Relaxed structures from a DFT study of C on As's site next to a vacancy of As in GaAs (F-43m)

They can include metastable forms, forms that only their symmetry keeps from distorting, and reference structures, such as a clean host or a free molecule. Many lattices were held, and may come from another functional. Learned potentials proposed many of the starting structures, and made any amorphous part.

A supercell with the defect (106 As, 1 C and 108 Ga atoms, charge +2), relaxed in r2SCAN:
215
Lattice="0 0 -17.0037 17.0042 0 0 0 -17.0043 0" pbc="T T T"
Ga 11.312 -16.999 -16.993
Ga 14.124 -14.124 -16.985
Ga 11.318 -11.318 -16.999
Ga 16.999 -11.312 -16.993
Ga 2.845 -8.498 -16.987
Ga 8.474 -8.474 -16.999
Ga 3.356 -3.356 -16.975
Ga 8.497 -2.845 -16.987
Ga 16.686 -16.686 -16.703
As 1.48 -4.252 -15.663
As 4.251 -1.48 -15.663
As 1.459 -15.566 -15.565
As 7.086 -15.595 -15.587
As 12.744 -15.587 -15.586
As 4.256 -12.752 -15.585
As 9.915 -12.753 -15.587
As 15.587 -12.744 -15.586
As 1.423 -9.917 -15.582
As 7.084 -9.917 -15.587
As 12.753 -9.915 -15.587
As 9.917 -7.084 -15.587
As 15.594 -7.086 -15.587
As 4.282 -7.039 -15.648
As 7.039 -4.282 -15.648
As 12.752 -4.256 -15.585
As 15.566 -1.459 -15.565
As 9.917 -1.423 -15.582
Ga 5.67 -14.18 -14.173
Ga 11.328 -14.164 -14.161
Ga 2.841 -11.328 -14.168
Ga 8.499 -11.334 -14.168
Ga 14.164 -11.328 -14.161
Ga 0.005 -8.506 -14.165
Ga 5.672 -8.472 -14.199
Ga 11.334 -8.499 -14.168
Ga 2.859 -5.7 -14.179
Ga 8.472 -5.672 -14.198
Ga 14.18 -5.67 -14.173
Ga 5.699 -2.859 -14.179
Ga 0.076 -2.838 -14.18
Ga 11.328 -2.841 -14.168
Ga 2.838 -0.076 -14.18
Ga 8.506 -0.005 -14.166
Ga 14.137 -16.992 -14.136
Ga 16.992 -14.137 -14.136
As 4.248 -15.619 -12.783
As 7.081 -12.757 -12.755
As 12.751 -12.752 -12.751
As 4.259 -9.904 -12.767
As 9.919 -9.919 -12.753
As 1.422 -7.085 -12.758
As 7.085 -7.085 -12.755
As 12.757 -7.082 -12.755
As 4.257 -4.257 -12.763
As 9.904 -4.259 -12.767
As 15.619 -4.248 -12.783
As 7.085 -1.422 -12.758
As 9.916 -15.589 -12.75
As 15.587 -15.587 -12.747
As 1.429 -12.744 -12.742
As 15.589 -9.917 -12.75
As 1.427 -1.427 -12.735
As 12.744 -1.429 -12.742
Ga 2.842 -14.186 -11.344
Ga 8.499 -14.171 -11.332
Ga 14.164 -14.164 -11.329
Ga 0 -11.328 -11.326
Ga 5.67 -11.331 -11.341
Ga 11.334 -11.334 -11.333
Ga 2.846 -8.499 -11.338
Ga 8.502 -8.502 -11.336
Ga 14.171 -8.499 -11.332
Ga 0.011 -5.669 -11.341
Ga 5.673 -5.672 -11.337
Ga 11.331 -5.67 -11.341
Ga 2.855 -2.855 -11.327
Ga 8.499 -2.845 -11.338
Ga 14.186 -2.842 -11.344
Ga -0.001 0.001 -11.326
Ga 5.669 -0.011 -11.341
Ga 11.328 0 -11.326
As 1.422 -15.589 -9.919
As 7.08 -15.594 -9.921
As 12.751 -15.588 -9.918
As 4.253 -12.758 -9.919
As 9.918 -12.754 -9.919
As 15.588 -12.751 -9.918
As 1.423 -9.91 -9.917
As 7.084 -9.919 -9.919
As 12.754 -9.918 -9.919
As 4.254 -7.083 -9.917
As 9.919 -7.084 -9.919
As 15.594 -7.08 -9.921
As 1.423 -4.257 -9.918
As 7.083 -4.254 -9.917
As 12.758 -4.253 -9.919
As 4.257 -1.423 -9.918
As 9.91 -1.423 -9.918
As 15.589 -1.422 -9.919
Ga 0.004 -14.168 -8.508
Ga 5.672 -14.18 -8.496
Ga 11.333 -14.17 -8.501
Ga 2.847 -11.319 -8.498
Ga 8.503 -11.337 -8.503
Ga 14.17 -11.333 -8.501
Ga 0.004 -8.496 -8.498
Ga 5.672 -8.5 -8.498
Ga 11.337 -8.503 -8.504
Ga 2.847 -5.664 -8.496
Ga 8.5 -5.672 -8.498
Ga 14.18 -5.672 -8.496
Ga 0 -2.847 -8.511
Ga 5.664 -2.847 -8.496
Ga 11.319 -2.847 -8.499
Ga 2.847 0 -8.511
Ga 8.496 -0.004 -8.498
Ga 14.168 -0.004 -8.508
As 4.258 -15.614 -7.063
As 9.915 -15.589 -7.087
As 15.585 -15.585 -7.088
As 7.084 -12.756 -7.086
As 12.753 -12.753 -7.085
As 1.415 -12.742 -7.093
As 4.25 -9.894 -7.062
As 9.921 -9.921 -7.087
As 15.589 -9.915 -7.087
As 1.433 -7.083 -7.078
As 7.084 -7.084 -7.081
As 12.756 -7.084 -7.086
As 4.255 -4.255 -7.067
As 15.614 -4.258 -7.063
As 9.894 -4.25 -7.062
As 1.425 -1.425 -7.103
As 7.083 -1.433 -7.078
As 12.742 -1.415 -7.093
Ga 8.5 -14.172 -5.67
Ga 14.168 -14.168 -5.67
Ga 2.855 -14.14 -5.699
Ga 0.007 -11.321 -5.67
Ga 5.676 -11.328 -5.674
Ga 11.337 -11.336 -5.668
Ga 8.505 -8.505 -5.673
Ga 14.172 -8.5 -5.67
Ga 11.328 -5.675 -5.674
Ga 14.14 -2.855 -5.699
Ga 2.823 -2.823 -5.676
Ga 0.014 -0.013 -5.719
Ga 11.322 -0.006 -5.67
Ga 2.85 -8.458 -5.62
Ga 0.037 -5.684 -5.639
Ga 5.68 -5.68 -5.642
Ga 8.459 -2.85 -5.62
Ga 5.684 -0.037 -5.639
As 1.384 -15.565 -4.273
As 12.744 -15.586 -4.256
As 9.916 -12.754 -4.252
As 4.255 -12.748 -4.251
As 15.586 -12.744 -4.256
As 1.426 -9.91 -4.251
As 7.087 -9.919 -4.254
As 12.754 -9.916 -4.251
As 9.919 -7.087 -4.254
As 12.748 -4.255 -4.251
As 9.911 -1.426 -4.251
As 15.565 -1.384 -4.273
As 7.086 -15.598 -4.244
As 15.598 -7.086 -4.244
As 4.249 -7.02 -4.18
As 1.545 -4.292 -4.171
As 7.02 -4.249 -4.18
As 4.292 -1.545 -4.171
Ga 3.146 -16.728 -3.136
Ga 16.728 -3.146 -3.135
Ga 11.316 -14.179 -2.832
Ga 0.016 -14.112 -2.825
Ga 5.699 -14.143 -2.845
Ga 2.855 -11.311 -2.839
Ga 8.505 -11.328 -2.837
Ga 14.179 -11.316 -2.832
Ga 0.048 -8.469 -2.832
Ga 5.68 -8.493 -2.844
Ga 11.328 -8.505 -2.837
Ga 8.493 -5.68 -2.844
Ga 14.143 -5.699 -2.845
Ga 11.311 -2.855 -2.839
Ga 8.47 -0.048 -2.832
Ga 14.112 -0.016 -2.825
Ga 3.106 -5.502 -2.554
Ga 5.502 -3.106 -2.555
As 15.546 -15.546 -1.462
As 4.286 -15.574 -1.373
As 9.893 -15.611 -1.422
As 1.421 -12.716 -1.417
As 7.094 -12.745 -1.409
As 12.732 -12.732 -1.429
As 4.26 -9.908 -1.416
As 9.899 -9.899 -1.413
As 15.611 -9.893 -1.422
As 7.055 -7.055 -1.423
As 12.745 -7.094 -1.409
As 1.502 -7.046 -1.431
C 4.323 -4.323 -1.402
As 9.908 -4.26 -1.416
As 15.574 -4.287 -1.373
As 7.046 -1.502 -1.431
As 12.716 -1.421 -1.417
Ga 5.533 -5.533 -0.21
Ga 8.504 -14.177 0.001
Ga 2.83 -14.121 -0.018
Ga 5.669 -11.327 -0.002
Ga 14.176 -8.504 0.001
Ga 0.052 -5.728 -0.002
Ga 11.327 -5.669 -0.002
Ga 14.121 -2.83 -0.018
Ga 5.728 -0.052 -0.002
